Relaxed structures from a DFT study of the fcc Ir(111) / δ-Ni2Si(010) junction

They can include metastable forms and reference structures, such as a clean host or a free molecule. Learned potentials proposed many of the starting structures, and made any amorphous part.

The stack (55 Ir, 56 Ni and 28 Si atoms), relaxed in r2SCAN under constraints:
139
Lattice="7.101 0 0 0.2569 9.8263 0 0 0 36" pbc="T T F"
Ir 3.083 0.572 6.5
Ir 0.524 1.465 6.5
Ir 5.067 2.358 6.5
Ir 2.508 3.251 6.5
Ir 7.05 4.145 6.5
Ir 4.491 5.038 6.5
Ir 1.932 5.931 6.5
Ir 6.475 6.825 6.5
Ir 3.916 7.718 6.5
Ir 1.357 8.611 6.5
Ir 5.899 9.504 6.5
Ir 1.558 0.279 8.725
Ir 6.1 1.172 8.725
Ir 3.542 2.065 8.725
Ir 0.983 2.958 8.725
Ir 5.525 3.852 8.725
Ir 2.966 4.745 8.725
Ir 0.407 5.638 8.725
Ir 4.949 6.532 8.725
Ir 2.391 7.425 8.725
Ir 6.933 8.318 8.725
Ir 4.374 9.212 8.725
Ir 4.577 0.869 10.927
Ir 2.015 1.763 10.926
Ir 6.553 2.666 10.926
Ir 3.992 3.559 10.928
Ir 1.431 4.46 10.928
Ir 5.975 5.358 10.929
Ir 3.421 6.242 10.931
Ir 0.859 7.134 10.939
Ir 5.407 8.021 10.937
Ir 2.848 8.906 10.922
Ir 0.288 9.806 10.933
Ir 3.063 0.566 13.138
Ir 0.484 1.487 13.144
Ir 5.024 2.368 13.143
Ir 2.465 3.264 13.121
Ir 6.993 4.173 13.148
Ir 4.449 5.054 13.146
Ir 1.898 5.948 13.17
Ir 6.437 6.843 13.191
Ir 3.892 7.718 13.187
Ir 1.334 8.627 13.159
Ir 5.864 9.497 13.163
Ir 1.528 0.338 15.326
Ir 6.091 1.208 15.343
Ir 3.488 2.058 15.309
Ir 0.939 3.017 15.342
Ir 2.332 7.454 15.345
Ir 5.483 3.853 15.381
Ir 2.918 4.741 15.378
Ir 0.397 5.644 15.375
Ir 4.906 6.549 15.541
Ir 6.951 8.362 15.514
Ir 4.358 9.227 15.484
Si 6.122 2.603 17.337
Si 3.412 0.662 17.39
Ni 5.76 0.055 17.549
Ni 3.762 3.165 17.458
Ni 1.486 4.478 17.535
Ni 6.077 5.136 17.549
Si 3.784 5.472 17.483
Si 5.881 7.59 17.511
Ni 1.36 1.989 17.554
Ni 1.016 6.958 17.556
Ni 3.553 7.751 17.556
Ni 1.477 9.354 17.628
Si 0.118 0.857 19.223
Ni 4.942 1.69 19.212
Si 2.315 3.251 19.291
Ni 7.016 3.364 19.275
Si 0.306 5.675 19.332
Ni 2.456 0.907 19.442
Ni 2.62 5.954 19.352
Ni 5.133 6.574 19.425
Si 2.265 8.203 19.384
Ni 7.039 8.378 19.386
Ni 4.579 9.03 19.402
Ni 4.566 4.163 19.456
Ni 6.039 0.309 21.134
Si 5.726 2.832 21.14
Ni 1.58 4.495 21.136
Si 3.728 0.411 21.224
Ni 0.887 2.044 21.171
Ni 3.415 2.679 21.188
Ni 6.186 5.103 21.196
Si 3.858 5.351 21.212
Ni 0.962 6.957 21.194
Ni 3.5 7.603 21.215
Si 5.801 7.854 21.215
Ni 1.636 9.408 21.262
Si 0.171 0.836 23.023
Ni 2.48 1.018 23.044
Ni 5.011 1.623 23.024
Si 2.157 3.285 23.018
Ni 6.944 3.437 23.023
Ni 4.457 4.077 23.037
Si 0.317 5.705 23.032
Ni 2.613 5.902 23.036
Ni 5.155 6.533 23.027
Si 2.265 8.161 23.049
Ni 7.065 8.394 23.04
Ni 4.567 8.989 23.047
Ni 6.034 0.228 24.876
Si 3.722 0.414 24.876
Ni 0.866 2.067 24.876
Ni 3.389 2.685 24.876
Si 5.693 2.868 24.876
Ni 1.553 4.521 24.876
Ni 6.163 5.141 24.876
Si 3.85 5.327 24.876
Ni 0.995 6.98 24.876
Ni 3.517 7.598 24.876
Si 5.821 7.781 24.876
Ni 1.681 9.434 24.876
Si 0.182 0.821 26.717
Ni 2.486 1.005 26.717
Ni 5.008 1.623 26.717
Si 2.153 3.276 26.717
Ni 6.941 3.462 26.717
Ni 4.45 4.082 26.717
Si 0.311 5.735 26.717
Ni 2.615 5.918 26.717
Ni 5.137 6.536 26.717
Si 2.281 8.189 26.717
Ni 7.07 8.375 26.717
Ni 4.579 8.995 26.717
Ni 6.034 0.228 28.558
Si 3.722 0.414 28.558
Ni 0.866 2.067 28.558
Ni 3.389 2.685 28.558
Si 5.693 2.868 28.558
Ni 1.553 4.521 28.558
Ni 6.163 5.141 28.558
Si 3.85 5.327 28.558
Ni 0.995 6.98 28.558
Ni 3.517 7.598 28.558
Si 5.821 7.781 28.558
Ni 1.681 9.434 28.558

The stack (55 Ir, 56 Ni and 28 Si atoms), relaxed in r2SCAN under constraints:
139
Lattice="7.101 0 0 0.2569 9.8263 0 0 0 36" pbc="T T F"
Ir 3.083 0.572 6.5
Ir 0.524 1.465 6.5
Ir 5.067 2.358 6.5
Ir 2.508 3.251 6.5
Ir 7.05 4.145 6.5
Ir 4.491 5.038 6.5
Ir 1.932 5.931 6.5
Ir 6.475 6.825 6.5
Ir 3.916 7.718 6.5
Ir 1.357 8.611 6.5
Ir 5.899 9.504 6.5
Ir 1.558 0.279 8.725
Ir 6.1 1.172 8.725
Ir 3.542 2.065 8.725
Ir 0.983 2.958 8.725
Ir 5.525 3.852 8.725
Ir 2.966 4.745 8.725
Ir 0.407 5.638 8.725
Ir 4.949 6.532 8.725
Ir 2.391 7.425 8.725
Ir 6.933 8.318 8.725
Ir 4.374 9.212 8.725
Ir 4.573 0.883 10.939
Ir 2.01 1.78 10.932
Ir 6.554 2.672 10.932
Ir 3.993 3.559 10.944
Ir 1.442 4.453 10.93
Ir 5.98 5.34 10.93
Ir 3.425 6.232 10.933
Ir 0.868 7.124 10.92
Ir 5.407 8.019 10.915
Ir 2.848 8.921 10.927
Ir 0.292 9.811 10.927
Ir 0.485 1.486 13.14
Ir 6.455 6.829 13.13
Ir 3.882 7.724 13.124
Ir 1.328 8.62 13.146
Ir 5.875 9.507 13.123
Ir 3.038 0.601 13.154
Ir 5.022 2.382 13.171
Ir 2.462 3.272 13.179
Ir 7.026 4.157 13.175
Ir 4.459 5.048 13.174
Ir 1.908 5.932 13.17
Ir 1.516 0.291 15.348
Ir 6.069 1.158 15.322
Ir 6.917 8.301 15.347
Ir 4.37 9.273 15.303
Ir 5.507 3.868 15.351
Ir 0.356 5.672 15.357
Ir 4.933 6.596 15.385
Ir 2.385 7.464 15.382
Ir 3.51 2.087 15.475
Ir 0.895 2.963 15.505
Ir 2.934 4.8 15.546
Si 1.753 8.717 17.333
Si 4.189 0.832 17.396
Ni 1.848 1.464 17.537
Ni 4.284 3.577 17.547
Si 1.961 3.747 17.506
Si 4.083 5.862 17.49
Ni 6.375 6.86 17.546
Ni 4.129 8.195 17.481
Ni 6.39 1.991 17.615
Ni 6.824 4.386 17.569
Ni 1.781 6.204 17.563
Ni 6.562 9.356 17.568
Si 0.4 0.664 19.23
Ni 2.923 9.649 19.215
Si 0.453 5.655 19.337
Ni 0.862 7.96 19.281
Si 5.57 8.091 19.3
Ni 5.158 0.607 19.438
Ni 3.278 2.303 19.405
Ni 0.82 2.963 19.389
Si 5.59 3.128 19.379
Ni 2.727 4.761 19.425
Ni 5.24 5.379 19.361
Ni 3.307 7.172 19.456
Ni 1.57 1.204 21.141
Ni 6.285 6.838 21.146
Si 2.144 8.506 21.144
Si 3.881 1.097 21.223
Si 2.061 3.484 21.218
Ni 4.363 3.729 21.215
Ni 6.899 4.379 21.201
Si 4.004 5.981 21.215
Ni 1.679 6.235 21.198
Ni 4.453 8.657 21.19
Ni 6.979 9.291 21.166
Ni 6.229 1.929 21.262
Ni 5.127 0.491 23.045
Si 0.334 0.671 23.026
Ni 3.296 2.346 23.047
Ni 0.797 2.94 23.043
Ni 2.708 4.803 23.03
Ni 5.25 5.431 23.04
Si 0.445 5.633 23.035
Ni 3.407 7.258 23.039
Ni 0.92 7.902 23.024
Si 5.707 8.051 23.022
Ni 2.855 9.713 23.029
Si 5.598 3.173 23.052
Si 3.884 1.095 24.879
Ni 1.571 1.281 24.879
Ni 6.181 1.901 24.879
Si 2.042 3.554 24.879
Ni 4.346 3.737 24.879
Ni 6.868 4.355 24.879
Si 4.012 6.008 24.879
Ni 1.7 6.194 24.879
Ni 6.31 6.814 24.879
Si 2.17 8.467 24.879
Ni 4.474 8.65 24.879
Ni 6.996 9.268 24.879
Ni 5.12 0.504 26.72
Si 0.323 0.687 26.72
Ni 3.284 2.34 26.72
Ni 0.793 2.96 26.72
Si 5.582 3.146 26.72
Ni 2.726 4.799 26.72
Ni 5.248 5.417 26.72
Si 0.451 5.601 26.72
Ni 3.413 7.254 26.72
Ni 0.922 7.873 26.72
Si 5.71 8.059 26.72
Ni 2.854 9.712 26.72
Si 3.884 1.095 28.561
Ni 1.571 1.281 28.561
Ni 6.181 1.901 28.561
Si 2.042 3.554 28.561
Ni 4.346 3.737 28.561
Ni 6.868 4.355 28.561
Si 4.012 6.008 28.561
Ni 1.7 6.194 28.561
Ni 6.31 6.814 28.561
Si 2.17 8.467 28.561
Ni 4.474 8.65 28.561
Ni 6.996 9.268 28.561

The stack (55 Ir, 56 Ni and 28 Si atoms), relaxed in r2SCAN under constraints:
139
Lattice="7.101 0 0 0.2569 9.8263 0 0 0 36" pbc="T T F"
Ir 3.083 0.572 6.5
Ir 0.524 1.465 6.5
Ir 5.067 2.358 6.5
Ir 2.508 3.251 6.5
Ir 7.05 4.145 6.5
Ir 4.491 5.038 6.5
Ir 1.932 5.931 6.5
Ir 6.475 6.825 6.5
Ir 3.916 7.718 6.5
Ir 1.357 8.611 6.5
Ir 5.899 9.504 6.5
Ir 1.558 0.279 8.725
Ir 6.1 1.172 8.725
Ir 3.542 2.065 8.725
Ir 0.983 2.958 8.725
Ir 5.525 3.852 8.725
Ir 2.966 4.745 8.725
Ir 0.407 5.638 8.725
Ir 4.949 6.532 8.725
Ir 2.391 7.425 8.725
Ir 6.933 8.318 8.725
Ir 4.374 9.212 8.725
Ir 4.574 0.889 10.925
Ir 2.02 1.769 10.917
Ir 6.558 2.668 10.929
Ir 4.005 3.558 10.924
Ir 1.446 4.446 10.925
Ir 5.976 5.35 10.933
Ir 3.422 6.245 10.937
Ir 0.86 7.13 10.938
Ir 5.4 8.037 10.928
Ir 2.844 8.924 10.923
Ir 0.285 9.813 10.935
Ir 3.065 0.583 13.146
Ir 0.503 1.482 13.136
Ir 2.488 3.253 13.142
Ir 7.012 4.178 13.149
Ir 6.422 6.853 13.144
Ir 1.324 8.616 13.145
Ir 5.038 2.38 13.169
Ir 4.46 5.05 13.179
Ir 1.898 5.919 13.153
Ir 3.878 7.741 13.169
Ir 5.859 9.527 13.173
Ir 1.52 0.288 15.317
Ir 0.965 2.981 15.328
Ir 2.961 4.71 15.337
Ir 6.103 1.193 15.37
Ir 5.515 3.859 15.382
Ir 0.352 5.664 15.44
Ir 4.904 6.557 15.378
Ir 2.339 7.402 15.363
Ir 6.897 8.34 15.37
Ir 3.545 2.025 15.493
Ir 4.324 9.231 15.469
Si 0.225 0.022 17.349
Si 2.149 2.637 17.408
Si 3.188 7.963 17.45
Ni 2.707 0.435 17.534
Ni 6.843 2.893 17.497
Ni 5.648 5.614 17.547
Ni 0.779 7.404 17.509
Ni 5.471 8.147 17.538
Ni 5.139 0.941 17.637
Ni 4.315 3.43 17.573
Si 0.807 4.971 17.638
Ni 3.004 5.687 17.601
Ni 1.061 1.435 19.198
Ni 2.093 3.898 19.308
Si 6.398 6.995 19.33
Ni 2.028 8.774 19.329
Si 4.349 9.496 19.309
Ni 3.61 1.904 19.401
Si 5.874 2.227 19.383
Si 4.308 4.803 19.351
Ni 4.031 7.078 19.397
Ni 6.662 9.352 19.386
Ni 6.614 4.429 19.477
Ni 1.512 6.301 19.555
Si 0.557 0.209 21.175
Ni 2.863 0.284 21.202
Ni 5.365 0.954 21.243
Si 2.471 2.573 21.207
Ni 0.175 2.732 21.201
Ni 4.772 3.406 21.177
Ni 3.077 5.302 21.235
Ni 5.598 5.877 21.226
Si 2.719 7.581 21.216
Ni 0.402 7.755 21.226
Ni 5.032 8.347 21.247
Si 0.795 4.972 21.256
Ni 1.254 1.405 23.048
Ni 3.771 2.015 23.046
Si 6.068 2.204 23.066
Ni 1.989 3.862 23.058
Ni 6.579 4.455 23.065
Si 4.279 4.672 23.061
Ni 1.402 6.318 23.057
Ni 3.936 6.944 23.065
Si 6.243 7.129 23.058
Ni 2.084 8.775 23.072
Ni 6.695 9.4 23.053
Si 4.375 9.576 23.061
Si 0.59 0.154 24.902
Ni 2.894 0.337 24.902
Ni 5.416 0.955 24.902
Si 2.561 2.608 24.902
Ni 0.248 2.794 24.902
Ni 4.858 3.414 24.902
Si 0.719 5.067 24.902
Ni 3.023 5.25 24.902
Ni 5.545 5.868 24.902
Si 2.689 7.521 24.902
Ni 0.377 7.707 24.902
Ni 4.987 8.327 24.902
Ni 1.274 1.399 26.743
Ni 3.797 2.017 26.743
Si 6.101 2.2 26.743
Ni 1.961 3.853 26.743
Ni 6.571 4.473 26.743
Si 4.258 4.659 26.743
Ni 1.403 6.312 26.743
Ni 3.925 6.93 26.743
Si 6.229 7.114 26.743
Ni 2.09 8.767 26.743
Ni 6.699 9.386 26.743
Si 4.387 9.572 26.743
Si 0.59 0.154 28.584
Ni 2.894 0.337 28.584
Ni 5.416 0.955 28.584
Si 2.561 2.608 28.584
Ni 0.248 2.794 28.584
Ni 4.858 3.414 28.584
Si 0.719 5.067 28.584
Ni 3.023 5.25 28.584
Ni 5.545 5.868 28.584
Si 2.689 7.521 28.584
Ni 0.377 7.707 28.584
Ni 4.987 8.327 28.584

The stack (54 Ir, 56 Ni and 28 Si atoms), relaxed in r2SCAN under constraints:
138
Lattice="7.101 0 0 0.2569 9.8263 0 0 0 36" pbc="T T F"
Ir 3.083 0.572 6.5
Ir 0.524 1.465 6.5
Ir 5.067 2.358 6.5
Ir 2.508 3.251 6.5
Ir 7.05 4.145 6.5
Ir 4.491 5.038 6.5
Ir 1.932 5.931 6.5
Ir 6.475 6.825 6.5
Ir 3.916 7.718 6.5
Ir 1.357 8.611 6.5
Ir 5.899 9.504 6.5
Ir 1.558 0.279 8.725
Ir 6.1 1.172 8.725
Ir 3.542 2.065 8.725
Ir 0.983 2.958 8.725
Ir 5.525 3.852 8.725
Ir 2.966 4.745 8.725
Ir 0.407 5.638 8.725
Ir 4.949 6.532 8.725
Ir 2.391 7.425 8.725
Ir 6.933 8.318 8.725
Ir 4.374 9.212 8.725
Ir 4.569 0.883 10.925
Ir 2.007 1.782 10.925
Ir 6.55 2.667 10.921
Ir 3.987 3.567 10.931
Ir 1.435 4.454 10.94
Ir 5.981 5.345 10.932
Ir 3.423 6.236 10.931
Ir 0.869 7.123 10.928
Ir 5.414 8.014 10.927
Ir 2.847 8.914 10.923
Ir 0.288 9.803 10.934
Ir 3.028 0.586 13.132
Ir 0.475 1.461 13.134
Ir 5.025 2.381 13.142
Ir 3.902 7.747 13.149
Ir 5.882 9.488 13.14
Ir 2.463 3.27 13.176
Ir 7.011 4.144 13.175
Ir 4.464 5.073 13.163
Ir 1.888 5.951 13.173
Ir 6.469 6.85 13.176
Ir 1.307 8.607 13.16
Ir 1.478 0.256 15.337
Ir 6.029 1.172 15.325
Ir 3.502 2.045 15.33
Ir 5.44 3.855 15.315
Ir 4.359 9.279 15.294
Ir 0.394 5.643 15.406
Ir 4.967 6.664 15.369
Ir 2.411 7.451 15.379
Ir 0.932 2.971 15.49
Ir 2.983 4.828 15.5
Ni 6.738 9.085 17.136
Si 6.593 6.745 17.292
Si 1.997 8.855 17.339
Si 6.883 1.774 17.41
Ni 4.543 0.832 17.458
Ni 2.079 1.538 17.473
Ni 4.064 3.3 17.509
Si 1.846 3.968 17.464
Ni 6.615 4.091 17.507
Ni 1.882 6.245 17.518
Ni 4.348 8.125 17.481
Ni 4.441 5.68 17.583
Ni 0.392 0.435 19.217
Si 3.296 7.005 19.206
Ni 0.973 7.823 19.15
Si 5.518 9.359 19.16
Ni 3.126 9.539 19.206
Si 3.344 2.006 19.276
Ni 5.647 2.259 19.264
Si 5.265 4.507 19.311
Ni 5.645 7.052 19.341
Ni 1.04 2.876 19.35
Ni 2.932 4.702 19.35
Ni 0.462 5.346 19.362
Ni 4.56 0.804 21.042
Ni 2.064 1.385 21.097
Si 6.854 1.609 21.095
Ni 3.949 3.263 21.135
Ni 6.482 3.878 21.139
Si 1.675 4.152 21.149
Ni 2.138 6.441 21.085
Si 6.922 6.567 21.144
Ni 4.103 8.184 21.096
Ni 6.626 8.841 21.078
Si 1.832 8.957 21.05
Ni 4.61 5.716 21.183
Si 3.292 1.995 22.949
Ni 5.593 2.19 22.938
Ni 1.034 2.825 22.939
Si 3.392 6.969 22.947
Ni 1.119 7.756 22.947
Si 5.384 9.422 22.933
Ni 3.063 9.562 22.938
Ni 0.327 0.378 22.95
Si 5.237 4.455 22.965
Ni 2.937 4.698 22.967
Ni 0.431 5.292 22.956
Ni 5.698 7.156 22.968
Ni 4.52 0.821 24.792
Ni 2.029 1.441 24.792
Si 6.817 1.627 24.792
Ni 3.962 3.28 24.792
Ni 6.484 3.898 24.792
Si 1.687 4.082 24.792
Ni 4.648 5.735 24.792
Ni 2.157 6.354 24.792
Si 6.946 6.54 24.792
Ni 4.09 8.193 24.792
Ni 6.612 8.811 24.792
Si 1.815 8.995 24.792
Ni 0.316 0.382 26.633
Si 3.278 2.035 26.633
Ni 5.582 2.218 26.633
Ni 1.003 2.836 26.633
Si 5.248 4.489 26.633
Ni 2.936 4.675 26.633
Ni 0.445 5.295 26.633
Si 3.406 6.948 26.633
Ni 5.71 7.131 26.633
Ni 1.131 7.749 26.633
Si 5.377 9.402 26.633
Ni 3.064 9.588 26.633
Ni 4.52 0.821 28.474
Ni 2.029 1.441 28.474
Si 6.817 1.627 28.474
Ni 3.962 3.28 28.474
Ni 6.484 3.898 28.474
Si 1.687 4.082 28.474
Ni 4.648 5.735 28.474
Ni 2.157 6.354 28.474
Si 6.946 6.54 28.474
Ni 4.09 8.193 28.474
Ni 6.612 8.811 28.474
Si 1.815 8.995 28.474

One of the parted halves (55 Ir atoms), relaxed in r2SCAN with the first 22 atoms held:
55
Lattice="7.101 0 0 0.2569 9.8263 0 0 0 36" pbc="T T F"
Ir 3.083 0.572 6.5
Ir 0.524 1.465 6.5
Ir 5.067 2.358 6.5
Ir 2.508 3.251 6.5
Ir 7.05 4.145 6.5
Ir 4.491 5.038 6.5
Ir 1.932 5.931 6.5
Ir 6.475 6.825 6.5
Ir 3.916 7.718 6.5
Ir 1.357 8.611 6.5
Ir 5.899 9.504 6.5
Ir 1.558 0.279 8.725
Ir 6.1 1.172 8.725
Ir 3.542 2.065 8.725
Ir 0.983 2.958 8.725
Ir 5.525 3.852 8.725
Ir 2.966 4.745 8.725
Ir 0.407 5.638 8.725
Ir 4.949 6.532 8.725
Ir 2.391 7.425 8.725
Ir 6.933 8.318 8.725
Ir 4.374 9.212 8.725
Ir 4.575 0.879 10.938
Ir 2.017 1.772 10.938
Ir 6.559 2.665 10.938
Ir 4 3.558 10.938
Ir 1.441 4.452 10.938
Ir 5.983 5.345 10.938
Ir 3.424 6.238 10.938
Ir 0.866 7.132 10.938
Ir 5.408 8.025 10.938
Ir 2.849 8.918 10.938
Ir 0.29 9.812 10.938
Ir 3.051 0.585 13.16
Ir 0.492 1.478 13.16
Ir 5.035 2.371 13.16
Ir 2.476 3.265 13.16
Ir 7.018 4.158 13.16
Ir 4.459 5.051 13.16
Ir 1.9 5.945 13.16
Ir 6.442 6.838 13.16
Ir 3.884 7.731 13.16
Ir 1.325 8.625 13.16
Ir 5.867 9.518 13.16
Ir 1.522 0.292 15.339
Ir 6.064 1.186 15.339
Ir 3.506 2.08 15.339
Ir 0.947 2.973 15.339
Ir 5.489 3.866 15.339
Ir 2.93 4.76 15.339
Ir 0.371 5.652 15.339
Ir 4.913 6.546 15.339
Ir 2.355 7.439 15.339
Ir 6.897 8.333 15.339
Ir 4.338 9.226 15.339

One of the parted halves (56 Ni and 28 Si atoms), relaxed in r2SCAN with the first 36 atoms held:
84
Lattice="7.101 0 0 0.2569 9.8263 0 0 0 36" pbc="T T F"
Ni 6.034 0.228 24.876
Si 3.722 0.414 24.876
Ni 0.866 2.067 24.876
Ni 3.389 2.685 24.876
Si 5.693 2.868 24.876
Ni 1.553 4.521 24.876
Ni 6.163 5.141 24.876
Si 3.85 5.327 24.876
Ni 0.995 6.98 24.876
Ni 3.517 7.598 24.876
Si 5.821 7.781 24.876
Ni 1.681 9.434 24.876
Si 0.182 0.821 26.717
Ni 2.486 1.005 26.717
Ni 5.008 1.623 26.717
Si 2.153 3.276 26.717
Ni 6.941 3.462 26.717
Ni 4.45 4.082 26.717
Si 0.311 5.735 26.717
Ni 2.615 5.918 26.717
Ni 5.137 6.536 26.717
Si 2.281 8.189 26.717
Ni 7.07 8.375 26.717
Ni 4.579 8.995 26.717
Ni 6.034 0.228 28.558
Si 3.722 0.414 28.558
Ni 0.866 2.067 28.558
Ni 3.389 2.685 28.558
Si 5.693 2.868 28.558
Ni 1.553 4.521 28.558
Ni 6.163 5.141 28.558
Si 3.85 5.327 28.558
Ni 0.995 6.98 28.558
Ni 3.517 7.598 28.558
Si 5.821 7.781 28.558
Ni 1.681 9.434 28.558
Si 3.379 0.228 17.43
Si 3.509 5.14 17.43
Si 5.954 2.775 17.491
Si 6.082 7.688 17.491
Ni 5.74 0.25 17.559
Ni 1.013 2.018 17.611
Ni 3.642 2.565 17.556
Ni 1.342 4.465 17.597
Ni 5.87 5.163 17.558
Ni 1.14 6.931 17.611
Ni 3.769 7.478 17.557
Ni 1.47 9.378 17.597
Si 0.122 0.833 19.293
Si 2.228 3.275 19.27
Si 0.251 5.746 19.293
Si 2.355 8.188 19.27
Ni 2.487 0.993 19.395
Ni 4.983 1.65 19.436
Ni 6.955 3.478 19.404
Ni 4.489 4.107 19.367
Ni 2.616 5.906 19.395
Ni 5.112 6.563 19.435
Ni 7.082 8.392 19.404
Ni 4.616 9.02 19.368
Ni 6.047 0.236 21.2
Si 3.73 0.411 21.199
Ni 0.873 2.047 21.186
Ni 3.381 2.699 21.188
Si 5.692 2.884 21.21
Ni 1.548 4.5 21.176
Ni 6.176 5.149 21.2
Si 3.859 5.322 21.199
Ni 1 6.961 21.186
Ni 3.509 7.611 21.188
Si 5.82 7.796 21.21
Ni 1.677 9.413 21.176
Si 0.188 0.819 23.033
Ni 2.487 0.998 23.028
Ni 5.011 1.619 23.037
Si 2.154 3.273 23.03
Ni 6.95 3.461 23.034
Ni 4.448 4.075 23.039
Si 0.317 5.733 23.034
Ni 2.615 5.911 23.027
Ni 5.139 6.532 23.037
Si 2.282 8.185 23.03
Ni 7.078 8.374 23.034
Ni 4.575 8.988 23.038
